Relaxed structures: I4/m Ti4O5(100) on P63/mcm Hf5Ge3(0001)

2 cells of Ti4O5(100) on 1 of Hf5Ge3(0001), with [011] along [11-20]; the film is strained by +4.2% and −4.3% in the plane and −0.5% along its normal. The learned potential PET-MAD placed the film on the substrate, for up to three pairs of terminations. DFT then relaxed up to 6 Å on each side of the interface, with the rest of the substrate held and the rest of the film rigid, and the same atoms of each slab alone.

The interface (15 Ge, 25 Hf, 40 O and 32 Ti atoms), relaxed in r2SCAN+rVV10:
112
Lattice="7.929 0 0 -3.9645 6.8667 0 0 0 40.32" pbc="T T F"
Hf 3.962 2.301 6.851
Ge 3.141 0.023 8.13
Ge 6.344 2.705 8.143
Ge 2.413 4.147 8.143
Hf 0.961 1.668 8.392
Hf -3.001 5.212 8.396
Hf 2.047 6.863 8.395
Hf -0.005 4.581 9.382
Hf 3.964 2.289 9.603
Hf 2.006 0.01 10.953
Hf 6.915 1.734 10.954
Ge 1.53 2.698 10.959
Ge -2.392 4.191 10.96
Hf 2.964 5.118 10.951
Ge 0.861 6.843 10.959
Hf 3.965 2.289 12.348
Hf 0 4.578 12.348
Ge 3.087 0 13.724
Hf 5.928 0 13.724
Hf 1.001 1.733 13.724
Ge -1.543 2.673 13.724
Ge 2.421 4.194 13.724
Hf -2.964 5.133 13.724
Hf 3.979 2.302 15.107
Hf 0.005 4.576 15.14
Hf -0.967 1.717 16.401
Ge 1.543 2.694 16.517
Ge -2.381 4.188 16.529
Hf 3.02 5.136 16.483
Ge 0.899 6.846 16.451
Hf -1.949 6.864 16.529
Hf 3.934 2.239 17.822
Hf 0.117 4.654 18.029
Hf 6.124 0.089 19.043
Ge -1.509 2.771 18.97
Hf 1.019 1.617 19.294
Hf -2.954 5.135 19.286
Ge 2.44 4.124 19.423
Ge -0.792 6.821 19.45
Hf 4.16 2.224 20.564
Ti 0.898 5.833 21.309
O 5.783 0.808 21.351
Ti -1.08 2.558 21.47
O 0.665 1.559 21.605
O -0.115 4.213 21.616
Ti 3.63 6.621 21.701
Ti 2.358 0.466 22.009
Ti 1.702 3.276 22.101
O 2.488 5.096 22.299
O 3.447 2.12 22.63
Ti 4.185 4.121 22.6
O -2.58 5.773 22.78
O 0.014 6.475 23.19
O 5.971 3.056 23.311
Ti 5.319 1.103 23.465
Ti -0.665 4.603 23.519
O 7.043 0.284 23.913
O 0.94 3.528 23.995
Ti 2.639 2.656 24.527
Ti -3.35 6.186 24.626
O 1.893 0.83 24.688
O 3.852 4.274 24.7
O 4.422 1.669 25.246
O -1.577 5.13 25.313
Ti 5.626 3.268 25.408
Ti -0.332 6.695 25.364
Ti 6.201 0.638 25.78
Ti 0.221 4.089 25.821
O -0.54 2.237 26.029
O 1.45 5.671 26.022
O 1.996 3.041 26.578
O 3.978 6.474 26.578
Ti 1.26 1.183 26.681
Ti 3.242 4.619 26.7
O 2.912 0.256 27.266
O 4.894 3.689 27.266
Ti -1.388 2.768 27.826
Ti 0.594 6.201 27.826
O 5.804 0.9 27.948
O -0.143 4.333 27.948
O 0.426 1.712 28.533
O 2.408 5.146 28.533
Ti 1.638 3.302 28.649
Ti 3.62 6.735 28.649
Ti 2.161 0.678 29.063
Ti 4.143 4.112 29.063
O 3.374 2.27 29.241
O -2.573 5.703 29.241
O 5.898 3.112 29.857
O -0.049 6.545 29.857
Ti 5.162 1.248 29.957
Ti -0.785 4.681 29.957
O 6.828 0.293 30.494
O 0.881 3.726 30.494
O 1.731 0.943 31.132
Ti 2.508 2.782 31.106
O 3.713 4.376 31.132
Ti -3.439 6.216 31.106
O 4.326 1.735 31.822
O -1.621 5.169 31.822
Ti 5.494 3.349 31.988
Ti -0.452 6.782 31.988
Ti 6.106 0.703 32.248
Ti 0.16 4.136 32.248
O -0.785 2.396 32.673
O 1.197 5.829 32.673
Ti 1.131 1.289 32.983
Ti 3.113 4.723 32.983
O 1.828 3.176 33.057
O 3.811 6.61 33.057
O 2.585 0.448 33.561
O 4.568 3.881 33.561

The strained slab of I4/m Ti4O5(100) alone (40 O and 32 Ti atoms), relaxed in r2SCAN+rVV10:
72
Lattice="7.929 0 0 -3.9645 6.8667 0 0 0 25.6" pbc="T T F"
O 5.858 0.961 6.668
O -0.095 4.397 6.666
Ti -1.085 2.682 6.946
Ti 0.905 6.106 6.946
O 0.71 1.646 6.97
O 2.691 5.078 6.972
Ti 7.465 0.035 7.617
Ti 1.512 3.47 7.619
Ti 2.167 0.804 8.012
O 3.373 2.397 7.975
Ti 4.158 4.234 8
O -2.57 5.828 7.975
Ti 5.328 1.269 8.64
Ti -0.62 4.704 8.637
O 5.959 3.193 8.682
O 0.011 6.629 8.675
O 6.896 0.358 9.494
O 0.95 3.799 9.496
Ti 2.619 2.828 9.9
Ti -3.327 6.262 9.899
O 1.942 0.932 10.138
O 3.923 4.365 10.134
O 4.49 1.759 10.567
O -1.455 5.193 10.567
Ti 5.647 3.382 10.858
Ti -0.298 6.816 10.861
Ti 6.169 0.771 11.329
Ti 0.221 4.206 11.331
O -0.52 2.346 11.392
O 1.464 5.78 11.394
O 2.018 3.153 11.997
O 4 6.586 11.997
Ti 1.259 1.309 12.117
Ti 3.242 4.743 12.115
O 2.933 0.367 12.685
O 4.915 3.801 12.685
Ti -1.367 2.88 13.245
Ti 0.616 6.313 13.245
O 5.825 1.012 13.367
O -0.121 4.445 13.367
O 0.447 1.824 13.952
O 2.43 5.257 13.952
Ti 1.66 3.414 14.068
Ti 3.642 6.847 14.068
Ti 2.182 0.79 14.482
Ti 4.164 4.223 14.482
O 3.396 2.382 14.66
O -2.551 5.815 14.66
O 5.92 3.224 15.276
O -0.027 6.657 15.276
Ti 5.183 1.359 15.377
Ti -0.764 4.793 15.377
O 6.849 0.404 15.913
O 0.903 3.838 15.913
Ti 2.529 2.894 16.525
Ti -3.417 6.327 16.525
O 1.752 1.054 16.551
O 3.734 4.488 16.551
O 4.347 1.847 17.241
O -1.599 5.28 17.241
Ti 3.534 0.027 17.407
Ti 5.516 3.46 17.407
Ti 6.128 0.814 17.667
Ti 0.181 4.248 17.667
O -0.763 2.508 18.092
O 1.219 5.941 18.092
Ti 1.152 1.401 18.402
Ti 3.134 4.834 18.402
O 1.85 3.288 18.477
O 3.832 6.721 18.477
O 2.607 0.559 18.98
O 4.589 3.993 18.98

The interface (15 Ge, 25 Hf, 40 O and 32 Ti atoms), relaxed in r2SCAN+rVV10:
112
Lattice="7.929 0 0 -3.9645 6.8667 0 0 0 40.32" pbc="T T F"
Ge -1.54 2.676 7.287
Ge 2.421 4.187 7.282
Ge -0.865 6.866 7.28
Hf 0.959 1.649 7.394
Hf -3.009 5.219 7.397
Hf 2.074 6.865 7.405
Hf 3.966 2.287 8.45
Hf -0.001 4.578 8.45
Hf 6.937 1.718 10.038
Ge 1.558 2.693 9.981
Ge -2.405 4.168 9.981
Hf 2.971 5.141 10.034
Hf -1.982 6.865 10.031
Ge 0.853 6.864 9.983
Hf 3.966 2.287 11.365
Hf 0.001 4.577 11.365
Ge 3.087 0 12.769
Hf 5.928 0 12.769
Hf 1.001 1.733 12.769
Ge -1.543 2.673 12.769
Ge 2.421 4.194 12.769
Hf -2.964 5.133 12.769
Hf 3.965 2.289 14.144
Hf 0 4.578 14.144
Hf 1.972 0.002 15.405
Hf 6.884 1.711 15.521
Ge 1.534 2.702 15.495
Ge -2.418 4.205 15.514
Hf 2.95 5.178 15.541
Ge 0.812 6.843 15.553
Hf 4.027 2.35 16.94
Hf -0.057 4.498 17.061
Ge 3.098 0.058 17.982
Hf 0.848 1.482 17.957
Hf 5.843 0.033 18.238
Ge 2.397 4.111 18.248
Hf 4.861 5.232 18.205
Ge 6.342 2.729 18.607
Hf 3.567 2.068 19.977
Ti -0.902 5.623 20.126
Hf 0.684 3.232 20.202
O -2.823 5.307 20.442
Ti 3.031 5.167 20.599
O 0.93 5.205 20.931
Ti 0.934 0.451 20.997
O 2.968 0.407 21.363
O 6.971 0.178 21.483
Ti 5.079 0.292 21.45
O 4.832 2.234 21.847
O 0.824 2.336 22.037
Ti 4.88 4.088 22.155
Ti 0.92 4.28 22.716
O -1.106 4.576 22.725
O 3.01 4.562 22.732
O -2.981 6.52 23.081
O 0.975 6.322 23.346
Ti -1.045 6.57 23.449
Ti 3.013 6.538 23.52
Ti 4.874 1.506 23.886
Ti 0.915 1.558 23.89
O 2.904 1.784 23.926
O 6.857 1.755 23.971
O 4.897 3.522 24.523
O 0.928 3.55 24.66
Ti 2.929 3.833 24.692
Ti -1.066 3.868 24.687
O -1.068 5.745 25.295
O 2.953 5.721 25.326
Ti 2.925 0.789 25.783
Ti 6.901 0.78 25.815
O 0.952 1.094 26.014
O 4.915 1.075 25.998
O -1.019 2.84 26.555
O 2.946 2.84 26.555
Ti 0.971 3.122 26.701
Ti 4.936 3.122 26.701
Ti -1.068 4.882 27.144
Ti 2.896 4.882 27.144
O 0.918 5.165 27.304
O 4.883 5.165 27.304
O 2.899 0.102 27.878
O 6.863 0.102 27.878
Ti 0.912 0.396 28.01
Ti 4.876 0.396 28.01
O 0.932 2.24 28.567
O 4.897 2.24 28.567
Ti 0.936 4.129 29.079
Ti 4.9 4.129 29.079
O -1.048 4.402 29.248
O 2.916 4.402 29.248
O -3.036 6.25 29.799
O 0.929 6.25 29.799
Ti -1.054 6.431 29.996
Ti 2.91 6.431 29.996
Ti 0.932 1.406 30.532
Ti 4.896 1.406 30.532
O 2.914 1.609 30.511
O 6.879 1.609 30.511
O 0.932 3.526 31.077
O 4.896 3.526 31.077
Ti -1.05 3.725 31.313
Ti 2.914 3.725 31.313
O -1.057 5.522 31.854
O 2.907 5.522 31.854
Ti 2.908 0.563 32.31
Ti 6.872 0.563 32.31
O 0.925 0.673 32.605
O 4.889 0.673 32.605
Ti 0.927 2.624 32.843
Ti 4.891 2.624 32.843
O -1.056 2.66 33.116
O 2.909 2.66 33.116

The strained slab of I4/m Ti4O5(100) alone (40 O and 32 Ti atoms), relaxed in r2SCAN+rVV10:
72
Lattice="7.929 0 0 -3.9645 6.8667 0 0 0 25.6" pbc="T T F"
O -3.046 5.32 6.647
O 0.919 5.32 6.647
Ti -1.064 5.365 6.832
Ti 2.901 5.365 6.832
O 2.904 0.446 6.925
O 6.868 0.446 6.925
Ti 0.92 0.639 7.353
Ti 4.885 0.639 7.353
O 0.922 2.517 7.789
O 4.886 2.517 7.788
Ti 0.919 4.264 8.464
Ti 4.883 4.264 8.464
O -1.064 4.447 8.644
O 2.901 4.447 8.644
Ti -1.063 6.555 9.058
Ti 2.901 6.555 9.058
O -3.045 6.409 9.164
O 0.919 6.409 9.164
Ti 0.919 1.614 9.597
Ti 4.883 1.614 9.597
O 2.901 1.663 9.986
O 6.866 1.663 9.986
O 0.92 3.564 10.455
O 4.884 3.564 10.455
Ti -1.064 3.932 10.701
Ti 2.9 3.932 10.701
O -1.068 5.844 11.141
O 2.897 5.844 11.141
O 0.921 1.067 11.846
O 4.885 1.067 11.846
Ti 2.901 0.776 11.861
Ti 6.866 0.776 11.861
O -1.044 2.837 12.436
O 2.921 2.837 12.436
Ti 0.946 3.119 12.581
Ti 4.911 3.119 12.581
Ti -1.093 4.879 13.024
Ti 2.871 4.879 13.024
O 0.893 5.162 13.184
O 4.858 5.162 13.184
O 2.874 0.099 13.759
O 6.838 0.099 13.759
Ti 0.887 0.393 13.89
Ti 4.851 0.393 13.89
O 0.907 2.237 14.448
O 4.872 2.237 14.448
Ti 0.911 4.126 14.959
Ti 4.875 4.126 14.959
O -1.073 4.399 15.128
O 2.891 4.399 15.128
O -3.061 6.248 15.68
O 0.904 6.248 15.68
Ti -1.079 6.428 15.877
Ti 2.885 6.428 15.877
Ti 0.907 1.403 16.412
Ti 4.871 1.403 16.412
O 2.889 1.606 16.391
O 6.854 1.606 16.391
O 0.907 3.523 16.957
O 4.871 3.523 16.957
Ti -1.075 3.722 17.193
Ti 2.889 3.722 17.193
O -1.082 5.519 17.734
O 2.882 5.519 17.734
Ti 2.883 0.56 18.19
Ti 6.847 0.56 18.19
O 0.9 0.67 18.486
O 4.864 0.67 18.486
Ti 0.902 2.621 18.723
Ti 4.866 2.621 18.723
O -1.081 2.657 18.996
O 2.884 2.657 18.996

The interface (15 Ge, 25 Hf, 40 O and 32 Ti atoms), relaxed in r2SCAN+rVV10:
112
Lattice="7.929 0 0 -3.9645 6.8667 0 0 0 40.32" pbc="T T F"
Ge -1.54 2.676 7.217
Ge 2.421 4.187 7.212
Ge -0.865 6.866 7.211
Hf 0.959 1.649 7.324
Hf -3.009 5.219 7.327
Hf 2.074 6.865 7.336
Hf 3.966 2.287 8.381
Hf -0.001 4.578 8.381
Ge 1.558 2.693 9.911
Ge -2.405 4.168 9.912
Ge 0.853 6.864 9.913
Hf 6.937 1.718 9.969
Hf 2.971 5.141 9.964
Hf -1.982 6.865 9.962
Hf 3.966 2.287 11.295
Hf 0.001 4.577 11.295
Ge 3.087 0 12.699
Hf 5.928 0 12.699
Hf 1.001 1.733 12.699
Ge -1.543 2.673 12.699
Ge 2.421 4.194 12.699
Hf -2.964 5.133 12.699
Hf 3.965 2.289 14.074
Hf 0 4.578 14.074
Hf 6.937 1.697 15.428
Ge 1.549 2.677 15.442
Hf -1.971 6.86 15.397
Ge 5.507 4.187 15.492
Hf 2.978 5.149 15.484
Ge 0.869 6.844 15.475
Hf 4.005 2.28 16.799
Hf -0.05 4.534 16.854
Hf 0.861 1.621 18.052
Ge -0.975 6.865 18.105
Hf 1.992 6.862 18.22
Ge 2.333 4.045 18.252
Hf 4.872 5.066 18.372
Ge -1.504 2.784 18.566
Hf 4.055 2.042 19.577
Hf 0.027 4.902 19.667
Ti 1.603 0.106 20.527
Ti 2.743 4.077 20.82
O 4.255 5.334 20.926
O 2.57 1.856 21.141
Ti 6.952 1.444 21.285
Ti -2.095 4.077 21.327
O 5.114 2.286 21.499
O -0.968 5.809 21.529
Ti 4.159 0.567 21.815
O -0.399 3.122 22.304
Ti 0.683 5.018 22.384
O 2.012 6.714 22.369
O 0.53 0.612 22.603
O 2.409 3.976 22.882
Ti 1.83 2.035 23.035
Ti 3.722 5.63 23.009
O -2.594 4.524 23.455
O 3.447 1.107 23.636
Ti -1.045 3.572 24.135
Ti 5.085 0.109 24.202
O 6.229 1.744 24.386
O 0.221 5.142 24.374
O 0.825 2.588 24.789
Ti 0.068 0.751 24.944
O 2.851 5.991 24.9
Ti 2.057 4.144 25.008
Ti 4.627 4.978 25.34
Ti 2.601 1.562 25.413
O 3.836 3.154 25.622
O -2.13 6.568 25.64
O 4.373 0.501 26.187
O -1.574 3.934 26.187
Ti 5.623 2.079 26.335
Ti -0.334 5.513 26.337
O -0.658 1.149 26.875
O 1.324 4.583 26.875
Ti 0.989 0.228 27.435
Ti 2.971 3.662 27.435
O 2.234 1.793 27.556
O 4.216 5.227 27.556
O 4.785 2.606 28.142
O -1.162 6.039 28.142
Ti 4.015 0.762 28.258
Ti -1.932 4.196 28.258
Ti 6.52 1.572 28.672
Ti 0.573 5.005 28.672
O -0.195 3.164 28.85
O 1.787 6.597 28.85
O 0.346 0.572 29.466
O 2.328 4.005 29.466
Ti 1.592 2.141 29.567
Ti 3.574 5.575 29.567
O 3.258 1.186 30.103
O 5.24 4.62 30.103
Ti 4.885 0.242 30.715
O 6.09 1.836 30.741
Ti -1.062 3.676 30.715
O 0.143 5.27 30.741
O 0.756 2.629 31.43
O 2.738 6.062 31.43
Ti -0.058 0.809 31.597
Ti 1.925 4.242 31.597
Ti 2.537 1.596 31.857
Ti 4.519 5.03 31.857
O 3.574 3.29 32.282
O -2.372 6.723 32.282
Ti 5.49 2.183 32.592
Ti -0.457 5.616 32.592
O 4.205 0.637 32.666
O -1.741 4.07 32.666
O 6.945 1.341 33.17
O 0.998 4.775 33.17
